Relaxed crystal structures

Hf4NiP (P4/mcc), relaxed in r2SCAN:
{"group": "P4/mcc", "cell": {"a": 6.379, "c": 5.25}, "sites": [["Hf", "8m", 0.1576, 0.3366, 0], ["Ni", "2a", 0, 0, 0.25], ["P", "2c", 0.5, 0.5, 0.25]]}

HfRuP (P-62m), relaxed in r2SCAN:
{"group": "P-62m", "cell": {"a": 6.396, "c": 3.781}, "sites": [["Hf", "3g", 0.5834, 0, 0.5], ["Ru", "3f", 0.2464, 0, 0], ["P", "2c", "1/3", "2/3", 0], ["P", "1b", 0, 0, 0.5]]}

HfMoP (P-62m), relaxed in r2SCAN:
{"group": "P-62m", "cell": {"a": 6.903, "c": 3.405}, "sites": [["Hf", "3g", 0.5973, 0, 0.5], ["Mo", "3f", 0.2529, 0, 0], ["P", "2c", "1/3", "2/3", 0], ["P", "1b", 0, 0, 0.5]]}

HfReP (P-62m), relaxed in r2SCAN:
{"group": "P-62m", "cell": {"a": 6.71, "c": 3.509}, "sites": [["Hf", "3g", 0.5923, 0, 0.5], ["Re", "3f", 0.2467, 0, 0], ["P", "2c", "1/3", "2/3", 0], ["P", "1b", 0, 0, 0.5]]}

Hf3Ir5Cu (P-62m), relaxed in r2SCAN:
{"group": "P-62m", "cell": {"a": 6.913, "c": 3.553}, "sites": [["Hf", "3g", 0.6056, 0, 0.5], ["Ir", "3f", 0.2475, 0, 0], ["Ir", "2c", "1/3", "2/3", 0], ["Cu", "1b", 0, 0, 0.5]]}
